Relaxed structures from a DFT study of the reaction SiH2Cl* → SiHCl* + H* (decomposition of an adsorbed fragment; the group's H moves to a surface Si atom that is three or more bonds from its site, and its Si atom bonds to a surface Si atom that is two bonds from its site) at the two atoms of one dimer (Si-SiH2Cl and Si-Cl) on otherwise clean Si(001)-2×1

They can include metastable forms and reference structures, such as a clean host or a free molecule. Learned potentials proposed many of the starting structures, and made any amorphous part.

A slab (Cl2H34Si113), relaxed in r2SCAN+rVV10 with the first 64 atoms held:
149
Lattice="15.3748 0 0 0 15.3748 0 0 0 25" pbc="T T F"
H 1.922 0.789 6
H 5.766 0.789 6
H 9.609 0.789 6
H 13.453 0.789 6
H 1.922 3.055 6
H 5.766 3.055 6
H 9.609 3.055 6
H 13.453 3.055 6
H 1.922 4.633 6
H 5.766 4.633 6
H 9.609 4.633 6
H 13.453 4.633 6
H 1.922 6.899 6
H 5.766 6.899 6
H 9.609 6.899 6
H 13.453 6.899 6
H 1.922 8.476 6
H 5.766 8.476 6
H 9.609 8.476 6
H 13.453 8.476 6
H 1.922 10.742 6
H 5.766 10.742 6
H 9.609 10.742 6
H 13.453 10.742 6
H 1.922 12.32 6
H 5.766 12.32 6
H 9.609 12.32 6
H 13.453 12.32 6
H 1.922 14.586 6
H 5.766 14.586 6
H 9.609 14.586 6
H 13.453 14.586 6
Si 1.922 1.922 6.968
Si 5.766 1.922 6.968
Si 9.609 1.922 6.968
Si 13.453 1.922 6.968
Si 1.922 5.766 6.968
Si 5.766 5.766 6.968
Si 9.609 5.766 6.968
Si 13.453 5.766 6.968
Si 1.922 9.609 6.968
Si 5.766 9.609 6.968
Si 9.609 9.609 6.968
Si 13.453 9.609 6.968
Si 1.922 13.453 6.968
Si 5.766 13.453 6.968
Si 9.609 13.453 6.968
Si 13.453 13.453 6.968
Si 0 1.922 8.327
Si 3.844 1.922 8.327
Si 7.687 1.922 8.327
Si 11.531 1.922 8.327
Si 0 5.766 8.327
Si 3.844 5.766 8.327
Si 7.687 5.766 8.327
Si 11.531 5.766 8.327
Si 0 9.609 8.327
Si 3.844 9.609 8.327
Si 7.687 9.609 8.327
Si 11.531 9.609 8.327
Si 0 13.453 8.327
Si 3.844 13.453 8.327
Si 7.687 13.453 8.327
Si 11.531 13.453 8.327
Si 3.908 0 9.681
Si 7.674 -0.001 9.686
Si 11.597 -0.001 9.681
Si 15.357 0 9.688
Si 3.864 3.844 9.686
Si 7.632 3.845 9.69
Si 11.544 3.843 9.688
Si 15.314 3.842 9.68
Si 3.905 7.687 9.681
Si 7.657 7.687 9.677
Si 11.589 7.686 9.678
Si 15.359 7.687 9.685
Si 3.863 11.532 9.685
Si 7.63 11.531 9.687
Si 11.549 11.533 9.685
Si 15.316 11.533 9.679
Si 1.954 0 10.94
Si 1.892 3.843 10.94
Si 1.952 7.687 10.942
Si 9.626 7.683 10.922
Si 1.893 11.531 10.94
Si 9.645 15.373 10.941
Si 9.584 3.849 10.963
Si 9.587 11.529 10.952
Si 5.793 0 11.139
Si 13.479 0.001 11.147
Si 5.74 3.847 11.146
Si 13.427 3.835 11.134
Si 5.786 7.686 11.143
Si 13.476 7.687 11.134
Si 5.739 11.53 11.143
Si 13.429 11.541 11.133
Si 9.577 9.593 12.247
Si 1.922 1.922 12.267
Si 9.615 1.914 12.277
Si 1.919 5.764 12.268
Si 9.569 5.784 12.269
Si 1.921 9.61 12.269
Si 1.921 13.452 12.266
Si 9.611 13.455 12.277
Si 5.761 1.92 12.548
Si 13.466 5.759 12.533
Si 5.766 9.61 12.55
Si 13.469 9.617 12.529
Si 5.761 13.455 12.548
Si 13.449 1.922 12.558
Si 5.766 5.766 12.558
Si 13.45 13.453 12.559
Si 11.423 9.584 13.74
Si 3.735 1.817 13.804
Si 11.424 1.802 13.822
Si 0.107 2.029 13.804
Si 7.789 2.014 13.8
Si 0.106 5.653 13.805
Si 7.797 5.715 13.81
Si 11.424 5.793 13.754
Si 3.734 5.874 13.803
Si 3.738 9.503 13.803
Si 0.107 9.72 13.805
Si 7.806 9.663 13.778
Si 0.108 13.345 13.805
Si 7.786 13.356 13.804
Si 3.735 13.562 13.804
Si 11.424 13.574 13.823
Si 0.994 0 14.538
Si 2.85 3.846 14.539
Si 10.49 3.807 14.544
Si 0.982 7.686 14.537
Si 2.852 11.531 14.537
Si 10.488 11.568 14.535
Si 8.68 15.373 14.553
Si 8.335 7.698 14.98
Si 10.735 7.693 14.974
Si 8.281 3.851 15.219
Si 8.276 11.51 15.218
Si 3.216 0.001 15.264
Si 10.906 0.001 15.289
Si 0.625 3.841 15.267
Si 3.204 7.688 15.259
Si 0.628 11.533 15.266
Cl 11.524 7.712 16.897
Si 7.59 7.91 17.188
H 6.127 8.165 17.195
H 8.291 9.022 17.871
Cl 7.941 6.18 18.252

A slab (Cl2H34Si113), relaxed in r2SCAN+rVV10 with the first 64 atoms held:
149
Lattice="15.3748 0 0 0 15.3748 0 0 0 25" pbc="T T F"
H 1.922 0.789 6
H 5.766 0.789 6
H 9.609 0.789 6
H 13.453 0.789 6
H 1.922 3.055 6
H 5.766 3.055 6
H 9.609 3.055 6
H 13.453 3.055 6
H 1.922 4.633 6
H 5.766 4.633 6
H 9.609 4.633 6
H 13.453 4.633 6
H 1.922 6.899 6
H 5.766 6.899 6
H 9.609 6.899 6
H 13.453 6.899 6
H 1.922 8.476 6
H 5.766 8.476 6
H 9.609 8.476 6
H 13.453 8.476 6
H 1.922 10.742 6
H 5.766 10.742 6
H 9.609 10.742 6
H 13.453 10.742 6
H 1.922 12.32 6
H 5.766 12.32 6
H 9.609 12.32 6
H 13.453 12.32 6
H 1.922 14.586 6
H 5.766 14.586 6
H 9.609 14.586 6
H 13.453 14.586 6
Si 1.922 1.922 6.968
Si 5.766 1.922 6.968
Si 9.609 1.922 6.968
Si 13.453 1.922 6.968
Si 1.922 5.766 6.968
Si 5.766 5.766 6.968
Si 9.609 5.766 6.968
Si 13.453 5.766 6.968
Si 1.922 9.609 6.968
Si 5.766 9.609 6.968
Si 9.609 9.609 6.968
Si 13.453 9.609 6.968
Si 1.922 13.453 6.968
Si 5.766 13.453 6.968
Si 9.609 13.453 6.968
Si 13.453 13.453 6.968
Si 0 1.922 8.327
Si 3.844 1.922 8.327
Si 7.687 1.922 8.327
Si 11.531 1.922 8.327
Si 0 5.766 8.327
Si 3.844 5.766 8.327
Si 7.687 5.766 8.327
Si 11.531 5.766 8.327
Si 0 9.609 8.327
Si 3.844 9.609 8.327
Si 7.687 9.609 8.327
Si 11.531 9.609 8.327
Si 0 13.453 8.327
Si 3.844 13.453 8.327
Si 7.687 13.453 8.327
Si 11.531 13.453 8.327
Si 3.861 0.001 9.687
Si 7.624 0.001 9.683
Si 11.543 0.001 9.69
Si 15.309 0 9.684
Si 3.903 3.841 9.677
Si 7.675 3.842 9.685
Si 11.594 3.842 9.685
Si 15.356 3.843 9.686
Si 3.858 7.688 9.683
Si 7.63 7.687 9.678
Si 11.562 7.689 9.678
Si 15.312 7.688 9.683
Si 3.902 11.533 9.678
Si 7.673 11.531 9.686
Si 11.588 11.53 9.689
Si 15.353 11.532 9.686
Si 1.89 0.001 10.942
Si 1.952 3.843 10.94
Si 9.64 3.841 10.948
Si 1.891 7.687 10.942
Si 9.593 7.689 10.922
Si 1.95 11.532 10.938
Si 9.573 0.004 10.95
Si 9.633 11.526 10.958
Si 5.739 0.002 11.145
Si 13.423 0.001 11.146
Si 5.789 3.833 11.127
Si 13.482 3.843 11.145
Si 5.74 7.687 11.13
Si 13.431 7.687 11.146
Si 5.79 11.539 11.131
Si 13.478 11.53 11.148
Si 9.656 5.776 12.241
Si 1.925 1.923 12.269
Si 9.608 1.925 12.288
Si 1.925 5.764 12.269
Si 1.921 9.611 12.266
Si 9.639 9.592 12.264
Si 1.926 13.453 12.267
Si 9.608 13.456 12.28
Si 5.748 5.756 12.52
Si 5.745 9.615 12.528
Si 5.77 1.925 12.557
Si 13.453 1.921 12.557
Si 13.453 5.763 12.554
Si 13.45 9.61 12.558
Si 5.767 13.453 12.551
Si 13.454 13.454 12.556
Si 7.801 5.79 13.707
Si 0.111 1.817 13.805
Si 7.791 1.82 13.829
Si 3.74 2.034 13.805
Si 11.428 2.033 13.82
Si 3.741 5.654 13.805
Si 11.416 5.69 13.792
Si 0.11 5.872 13.802
Si 0.108 9.502 13.804
Si 7.781 9.576 13.753
Si 3.734 9.722 13.801
Si 11.412 9.669 13.801
Si 3.741 13.346 13.804
Si 11.425 13.358 13.815
Si 0.113 13.559 13.803
Si 7.789 13.572 13.815
Si 2.863 0.002 14.539
Si 0.998 3.845 14.541
Si 2.86 7.687 14.532
Si 0.998 11.53 14.54
Si 8.712 11.564 14.542
Si 10.534 0.01 14.554
Si 8.72 3.827 14.573
Si 10.862 7.675 14.944
Si 8.453 7.67 14.964
Si 10.921 11.515 15.236
Si 0.639 0 15.258
Si 8.305 0.003 15.277
Si 3.224 3.844 15.271
Si 10.946 3.865 15.264
Si 0.639 7.686 15.258
Si 3.224 11.534 15.268
Cl 11.546 7.668 16.908
H 6.035 7.679 17.022
Si 7.493 7.402 17.076
Cl 7.72 5.409 17.595
H 8.12 8.221 18.137

A slab (Cl2H34Si113), relaxed in r2SCAN+rVV10 with the first 64 atoms held:
149
Lattice="15.3748 0 0 0 15.3748 0 0 0 25" pbc="T T F"
H 1.922 0.789 6
H 5.766 0.789 6
H 9.609 0.789 6
H 13.453 0.789 6
H 1.922 3.055 6
H 5.766 3.055 6
H 9.609 3.055 6
H 13.453 3.055 6
H 1.922 4.633 6
H 5.766 4.633 6
H 9.609 4.633 6
H 13.453 4.633 6
H 1.922 6.899 6
H 5.766 6.899 6
H 9.609 6.899 6
H 13.453 6.899 6
H 1.922 8.476 6
H 5.766 8.476 6
H 9.609 8.476 6
H 13.453 8.476 6
H 1.922 10.742 6
H 5.766 10.742 6
H 9.609 10.742 6
H 13.453 10.742 6
H 1.922 12.32 6
H 5.766 12.32 6
H 9.609 12.32 6
H 13.453 12.32 6
H 1.922 14.586 6
H 5.766 14.586 6
H 9.609 14.586 6
H 13.453 14.586 6
Si 1.922 1.922 6.968
Si 5.766 1.922 6.968
Si 9.609 1.922 6.968
Si 13.453 1.922 6.968
Si 1.922 5.766 6.968
Si 5.766 5.766 6.968
Si 9.609 5.766 6.968
Si 13.453 5.766 6.968
Si 1.922 9.609 6.968
Si 5.766 9.609 6.968
Si 9.609 9.609 6.968
Si 13.453 9.609 6.968
Si 1.922 13.453 6.968
Si 5.766 13.453 6.968
Si 9.609 13.453 6.968
Si 13.453 13.453 6.968
Si 0 1.922 8.327
Si 3.844 1.922 8.327
Si 7.687 1.922 8.327
Si 11.531 1.922 8.327
Si 0 5.766 8.327
Si 3.844 5.766 8.327
Si 7.687 5.766 8.327
Si 11.531 5.766 8.327
Si 0 9.609 8.327
Si 3.844 9.609 8.327
Si 7.687 9.609 8.327
Si 11.531 9.609 8.327
Si 0 13.453 8.327
Si 3.844 13.453 8.327
Si 7.687 13.453 8.327
Si 11.531 13.453 8.327
Si 7.645 -0.001 9.708
Si 3.897 3.847 9.682
Si 7.653 3.845 9.688
Si 11.552 3.846 9.71
Si 15.346 3.845 9.685
Si 3.861 7.681 9.677
Si 7.638 7.683 9.678
Si 11.581 7.673 9.66
Si 15.33 7.685 9.671
Si 3.894 11.537 9.665
Si 7.672 11.54 9.682
Si 11.607 11.545 9.67
Si 15.363 11.534 9.68
Si 3.875 15.372 9.696
Si 11.524 15.368 9.709
Si 15.31 15.373 9.678
Si 1.893 0.002 10.934
Si 1.941 3.848 10.94
Si 9.622 7.649 10.897
Si 1.899 7.689 10.94
Si 1.952 11.532 10.939
Si 9.656 11.57 10.919
Si 9.582 3.862 10.998
Si 9.573 15.354 11.032
Si 5.778 3.853 11.146
Si 13.464 3.851 11.14
Si 5.738 7.673 11.121
Si 13.452 7.681 11.115
Si 5.771 11.543 11.106
Si 13.491 11.533 11.13
Si 13.423 15.368 11.136
Si 5.758 15.364 11.173
Si 9.704 9.603 12.107
Si 1.913 1.922 12.259
Si 9.588 1.929 12.336
Si 1.916 5.768 12.271
Si 9.571 5.798 12.319
Si 1.939 9.611 12.268
Si 1.917 13.457 12.26
Si 9.57 13.418 12.382
Si 13.468 1.921 12.535
Si 13.456 5.777 12.542
Si 5.742 9.614 12.47
Si 13.49 9.601 12.511
Si 13.466 13.446 12.549
Si 5.733 1.934 12.558
Si 5.761 5.775 12.565
Si 5.755 13.42 12.577
Si 7.864 9.607 13.474
Si 11.445 9.636 13.682
Si 0.109 1.818 13.798
Si 3.711 2.038 13.807
Si 11.454 1.989 13.787
Si 3.73 5.66 13.802
Si 11.415 5.769 13.773
Si 0.102 5.887 13.808
Si 0.118 9.496 13.791
Si 3.758 9.72 13.799
Si 3.718 13.343 13.804
Si 0.11 13.568 13.799
Si 7.724 1.975 13.861
Si 7.766 5.825 13.865
Si 7.74 13.294 13.911
Si 11.47 13.34 13.854
Si 2.843 0.001 14.539
Si 0.982 3.855 14.536
Si 2.864 7.697 14.534
Si 0.983 11.53 14.52
Si 10.694 15.35 14.661
Si 8.419 15.344 14.815
Si 10.809 7.74 14.904
Si 8.377 3.888 15.048
Si 10.788 3.876 15.032
Si 8.412 7.873 14.955
Si 8.455 11.278 15.014
Si 10.865 11.427 15.076
Si 3.195 11.528 15.249
Si 0.62 0.005 15.261
Si 3.203 3.852 15.268
Si 0.64 7.698 15.268
H 11.355 3.883 16.41
Si 7.825 9.544 16.582
Cl 11.561 7.788 16.849
Cl 5.77 9.488 16.875
H 8.427 9.527 17.943

A slab (Cl2H34Si113), relaxed in r2SCAN+rVV10 with the first 64 atoms held:
149
Lattice="15.3748 0 0 0 15.3748 0 0 0 25" pbc="T T F"
H 1.922 0.789 6
H 5.766 0.789 6
H 9.609 0.789 6
H 13.453 0.789 6
H 1.922 3.055 6
H 5.766 3.055 6
H 9.609 3.055 6
H 13.453 3.055 6
H 1.922 4.633 6
H 5.766 4.633 6
H 9.609 4.633 6
H 13.453 4.633 6
H 1.922 6.899 6
H 5.766 6.899 6
H 9.609 6.899 6
H 13.453 6.899 6
H 1.922 8.476 6
H 5.766 8.476 6
H 9.609 8.476 6
H 13.453 8.476 6
H 1.922 10.742 6
H 5.766 10.742 6
H 9.609 10.742 6
H 13.453 10.742 6
H 1.922 12.32 6
H 5.766 12.32 6
H 9.609 12.32 6
H 13.453 12.32 6
H 1.922 14.586 6
H 5.766 14.586 6
H 9.609 14.586 6
H 13.453 14.586 6
Si 1.922 1.922 6.968
Si 5.766 1.922 6.968
Si 9.609 1.922 6.968
Si 13.453 1.922 6.968
Si 1.922 5.766 6.968
Si 5.766 5.766 6.968
Si 9.609 5.766 6.968
Si 13.453 5.766 6.968
Si 1.922 9.609 6.968
Si 5.766 9.609 6.968
Si 9.609 9.609 6.968
Si 13.453 9.609 6.968
Si 1.922 13.453 6.968
Si 5.766 13.453 6.968
Si 9.609 13.453 6.968
Si 13.453 13.453 6.968
Si 0 1.922 8.327
Si 3.844 1.922 8.327
Si 7.687 1.922 8.327
Si 11.531 1.922 8.327
Si 0 5.766 8.327
Si 3.844 5.766 8.327
Si 7.687 5.766 8.327
Si 11.531 5.766 8.327
Si 0 9.609 8.327
Si 3.844 9.609 8.327
Si 7.687 9.609 8.327
Si 11.531 9.609 8.327
Si 0 13.453 8.327
Si 3.844 13.453 8.327
Si 7.687 13.453 8.327
Si 11.531 13.453 8.327
Si 15.311 -0.001 9.679
Si 3.898 3.847 9.684
Si 7.657 3.847 9.688
Si 15.345 3.844 9.688
Si 11.555 3.851 9.706
Si 3.863 7.68 9.677
Si 7.64 7.682 9.681
Si 11.576 7.674 9.663
Si 15.332 7.685 9.67
Si 3.893 11.538 9.668
Si 7.666 11.535 9.675
Si 11.6 11.543 9.669
Si 15.361 11.535 9.681
Si 3.874 15.371 9.697
Si 7.648 15.371 9.709
Si 11.524 15.368 9.708
Si 1.892 0.003 10.936
Si 1.942 3.846 10.941
Si 9.62 7.645 10.909
Si 1.902 7.689 10.94
Si 1.951 11.534 10.94
Si 9.643 11.566 10.911
Si 9.591 3.864 10.991
Si 9.578 15.352 11.034
Si 13.423 -0.001 11.135
Si 13.461 3.847 11.144
Si 5.782 3.853 11.146
Si 5.739 7.671 11.122
Si 13.453 7.679 11.11
Si 5.772 11.545 11.109
Si 13.484 11.539 11.128
Si 5.758 15.364 11.17
Si 9.701 9.605 12.112
Si 1.913 1.923 12.265
Si 9.589 1.939 12.314
Si 1.916 5.768 12.268
Si 9.569 5.795 12.331
Si 1.942 9.612 12.265
Si 1.913 13.458 12.264
Si 9.569 13.398 12.365
Si 13.452 1.919 12.546
Si 13.458 5.777 12.54
Si 5.738 9.613 12.471
Si 13.505 9.601 12.498
Si 13.456 13.453 12.546
Si 5.745 1.932 12.555
Si 5.758 5.775 12.571
Si 5.76 13.424 12.581
Si 7.859 9.602 13.479
Si 11.464 9.606 13.671
Si 0.101 1.817 13.801
Si 3.72 2.036 13.806
Si 7.761 1.952 13.817
Si 11.422 1.959 13.791
Si 3.726 5.66 13.805
Si 11.421 5.773 13.778
Si 0.103 5.885 13.805
Si 0.123 9.496 13.789
Si 3.756 9.72 13.801
Si 3.719 13.344 13.804
Si 11.438 13.407 13.819
Si 0.101 13.57 13.8
Si 7.759 5.835 13.884
Si 7.755 13.334 13.913
Si 2.843 0.002 14.539
Si 0.978 3.85 14.536
Si 2.858 7.696 14.537
Si 0.978 11.535 14.519
Si 10.728 15.37 14.849
Si 10.813 7.737 14.915
Si 10.806 11.449 14.933
Si 8.428 15.354 14.898
Si 8.413 3.874 14.999
Si 10.812 3.871 15.027
Si 8.416 7.878 14.967
Si 8.416 11.293 15.009
Si 3.191 11.53 15.25
Si 0.618 0.005 15.264
Si 3.2 3.849 15.266
Si 0.632 7.696 15.269
H 11.358 3.878 16.413
Si 7.838 9.555 16.588
Cl 11.571 7.805 16.856
Cl 5.788 9.502 16.904
H 8.456 9.55 17.942

A slab (Cl2H34Si113), relaxed in r2SCAN+rVV10 with the first 64 atoms held:
149
Lattice="15.3748 0 0 0 15.3748 0 0 0 25" pbc="T T F"
H 1.922 0.789 6
H 5.766 0.789 6
H 9.609 0.789 6
H 13.453 0.789 6
H 1.922 3.055 6
H 5.766 3.055 6
H 9.609 3.055 6
H 13.453 3.055 6
H 1.922 4.633 6
H 5.766 4.633 6
H 9.609 4.633 6
H 13.453 4.633 6
H 1.922 6.899 6
H 5.766 6.899 6
H 9.609 6.899 6
H 13.453 6.899 6
H 1.922 8.476 6
H 5.766 8.476 6
H 9.609 8.476 6
H 13.453 8.476 6
H 1.922 10.742 6
H 5.766 10.742 6
H 9.609 10.742 6
H 13.453 10.742 6
H 1.922 12.32 6
H 5.766 12.32 6
H 9.609 12.32 6
H 13.453 12.32 6
H 1.922 14.586 6
H 5.766 14.586 6
H 9.609 14.586 6
H 13.453 14.586 6
Si 1.922 1.922 6.968
Si 5.766 1.922 6.968
Si 9.609 1.922 6.968
Si 13.453 1.922 6.968
Si 1.922 5.766 6.968
Si 5.766 5.766 6.968
Si 9.609 5.766 6.968
Si 13.453 5.766 6.968
Si 1.922 9.609 6.968
Si 5.766 9.609 6.968
Si 9.609 9.609 6.968
Si 13.453 9.609 6.968
Si 1.922 13.453 6.968
Si 5.766 13.453 6.968
Si 9.609 13.453 6.968
Si 13.453 13.453 6.968
Si 0 1.922 8.327
Si 3.844 1.922 8.327
Si 7.687 1.922 8.327
Si 11.531 1.922 8.327
Si 0 5.766 8.327
Si 3.844 5.766 8.327
Si 7.687 5.766 8.327
Si 11.531 5.766 8.327
Si 0 9.609 8.327
Si 3.844 9.609 8.327
Si 7.687 9.609 8.327
Si 11.531 9.609 8.327
Si 0 13.453 8.327
Si 3.844 13.453 8.327
Si 7.687 13.453 8.327
Si 11.531 13.453 8.327
Si 3.871 0.001 9.685
Si 7.634 0.01 9.699
Si 11.544 0.009 9.702
Si 0 3.84 9.679
Si 3.882 3.836 9.671
Si 7.648 3.84 9.673
Si 11.608 3.833 9.667
Si 3.846 7.694 9.679
Si 7.621 7.687 9.678
Si 11.578 7.7 9.669
Si 15.333 7.692 9.673
Si 3.892 11.527 9.692
Si 7.66 11.529 9.701
Si 11.573 11.523 9.707
Si 15.354 11.531 9.693
Si 15.325 15.372 9.676
Si 9.638 3.824 10.89
Si 9.607 7.736 10.896
Si 1.903 15.369 10.935
Si 9.584 0.028 10.999
Si 1.948 3.856 10.963
Si 1.892 7.691 10.957
Si 1.94 11.516 10.963
Si 9.613 11.514 10.993
Si 5.759 3.827 11.116
Si 13.494 3.839 11.118
Si 5.724 7.704 11.12
Si 13.455 7.708 11.122
Si 13.438 15.357 11.133
Si 5.746 0.001 11.156
Si 5.782 11.518 11.158
Si 13.47 11.519 11.156
Si 9.672 5.774 12.116
Si 1.916 1.913 12.255
Si 9.53 1.995 12.339
Si 1.949 5.771 12.288
Si 1.919 9.605 12.294
Si 9.585 9.577 12.338
Si 1.914 13.456 12.265
Si 9.592 13.457 12.311
Si 13.518 1.913 12.518
Si 5.68 5.763 12.47
Si 13.557 5.77 12.489
Si 5.74 1.927 12.567
Si 5.707 9.594 12.579
Si 13.466 9.601 12.576
Si 5.739 13.449 12.558
Si 13.47 13.448 12.562
Si 7.804 5.764 13.465
Si 11.504 5.818 13.641
Si 0.136 1.807 13.816
Si 11.495 1.894 13.779
Si 3.713 2.023 13.803
Si 3.716 5.745 13.82
Si 0.142 5.905 13.829
Si 0.111 9.468 13.84
Si 3.682 9.632 13.824
Si 11.412 9.636 13.814
Si 3.718 13.338 13.813
Si 11.437 13.332 13.825
Si 7.762 13.541 13.824
Si 0.122 13.55 13.814
Si 7.734 1.905 13.897
Si 7.722 9.492 13.87
Si 0.996 3.862 14.522
Si 10.6 3.883 14.51
Si 0.993 11.503 14.531
Si 10.454 15.321 14.545
Si 2.839 15.367 14.546
Si 8.672 11.515 14.581
Si 10.81 7.645 14.943
Si 8.288 3.998 14.961
Si 8.42 7.474 14.962
Si 3.087 7.685 15.02
Si 3.218 3.867 15.206
Si 3.211 11.503 15.23
Si 10.893 11.491 15.213
Si 8.257 0.011 15.25
Si 0.655 7.683 15.324
Si 0.617 15.365 15.284
H 6.154 5.758 16.31
Si 7.639 5.776 16.445
H 3.746 7.683 16.362
Cl 11.558 7.501 16.873
Cl 8.104 5.741 18.448

A slab (Cl2H34Si113), relaxed in r2SCAN+rVV10 with the first 64 atoms held:
149
Lattice="15.3748 0 0 0 15.3748 0 0 0 25" pbc="T T F"
H 1.922 0.789 6
H 5.766 0.789 6
H 9.609 0.789 6
H 13.453 0.789 6
H 1.922 3.055 6
H 5.766 3.055 6
H 9.609 3.055 6
H 13.453 3.055 6
H 1.922 4.633 6
H 5.766 4.633 6
H 9.609 4.633 6
H 13.453 4.633 6
H 1.922 6.899 6
H 5.766 6.899 6
H 9.609 6.899 6
H 13.453 6.899 6
H 1.922 8.476 6
H 5.766 8.476 6
H 9.609 8.476 6
H 13.453 8.476 6
H 1.922 10.742 6
H 5.766 10.742 6
H 9.609 10.742 6
H 13.453 10.742 6
H 1.922 12.32 6
H 5.766 12.32 6
H 9.609 12.32 6
H 13.453 12.32 6
H 1.922 14.586 6
H 5.766 14.586 6
H 9.609 14.586 6
H 13.453 14.586 6
Si 1.922 1.922 6.968
Si 5.766 1.922 6.968
Si 9.609 1.922 6.968
Si 13.453 1.922 6.968
Si 1.922 5.766 6.968
Si 5.766 5.766 6.968
Si 9.609 5.766 6.968
Si 13.453 5.766 6.968
Si 1.922 9.609 6.968
Si 5.766 9.609 6.968
Si 9.609 9.609 6.968
Si 13.453 9.609 6.968
Si 1.922 13.453 6.968
Si 5.766 13.453 6.968
Si 9.609 13.453 6.968
Si 13.453 13.453 6.968
Si 0 1.922 8.327
Si 3.844 1.922 8.327
Si 7.687 1.922 8.327
Si 11.531 1.922 8.327
Si 0 5.766 8.327
Si 3.844 5.766 8.327
Si 7.687 5.766 8.327
Si 11.531 5.766 8.327
Si 0 9.609 8.327
Si 3.844 9.609 8.327
Si 7.687 9.609 8.327
Si 11.531 9.609 8.327
Si 0 13.453 8.327
Si 3.844 13.453 8.327
Si 7.687 13.453 8.327
Si 11.531 13.453 8.327
Si 3.876 0.001 9.694
Si 7.645 0.008 9.704
Si 11.527 0.008 9.708
Si 3.895 3.835 9.665
Si 7.66 3.839 9.671
Si 11.599 3.832 9.667
Si 15.365 3.84 9.677
Si 3.859 7.695 9.673
Si 7.635 7.689 9.676
Si 11.57 7.699 9.668
Si 15.328 7.692 9.671
Si 3.909 11.529 9.688
Si 7.673 11.531 9.7
Si 11.563 11.523 9.708
Si 15.347 11.53 9.692
Si 15.316 15.372 9.679
Si 1.953 3.841 10.939
Si 9.639 3.817 10.905
Si 1.899 7.691 10.939
Si 9.61 7.749 10.913
Si 1.949 11.531 10.94
Si 1.896 15.368 10.936
Si 9.58 0.019 11.03
Si 9.613 11.524 11.009
Si 5.77 3.817 11.11
Si 13.486 3.833 11.119
Si 5.734 7.714 11.114
Si 13.449 7.709 11.117
Si 13.428 15.353 11.134
Si 5.794 11.53 11.157
Si 13.464 11.524 11.153
Si 5.755 15.37 11.166
Si 9.676 5.778 12.11
Si 1.92 1.917 12.259
Si 1.939 5.766 12.26
Si 1.913 9.61 12.271
Si 9.578 9.587 12.343
Si 1.918 13.452 12.271
Si 9.582 13.454 12.347
Si 9.539 1.992 12.364
Si 5.72 5.763 12.446
Si 13.492 1.909 12.522
Si 13.525 5.77 12.483
Si 5.762 1.928 12.572
Si 5.772 9.602 12.572
Si 13.43 9.601 12.565
Si 5.782 13.447 12.58
Si 13.437 13.446 12.565
Si 7.823 5.769 13.474
Si 11.484 5.809 13.652
Si 0.118 1.8 13.808
Si 11.491 1.872 13.813
Si 3.725 2.024 13.798
Si 3.755 5.661 13.794
Si 0.131 5.874 13.795
Si 0.094 9.495 13.803
Si 3.734 9.722 13.799
Si 11.396 9.661 13.818
Si 3.738 13.343 13.804
Si 11.426 13.293 13.849
Si 0.1 13.552 13.801
Si 7.743 1.898 13.915
Si 7.77 9.572 13.885
Si 7.796 13.469 13.856
Si 0.995 3.838 14.53
Si 2.86 7.69 14.527
Si 0.981 11.522 14.54
Si 2.844 15.367 14.538
Si 10.622 3.866 14.551
Si 10.481 15.294 14.584
Si 10.8 7.657 14.929
Si 8.302 3.999 14.963
Si 8.404 7.507 14.951
Si 8.444 11.52 15.059
Si 10.864 11.479 15.247
Si 8.263 15.364 15.225
Si 3.219 3.845 15.251
Si 0.637 7.683 15.262
Si 3.205 11.53 15.261
Si 0.621 15.36 15.27
H 6.166 5.762 16.298
Si 7.654 5.791 16.431
H 7.829 11.529 16.418
Cl 11.554 7.506 16.862
Cl 8.099 5.765 18.442
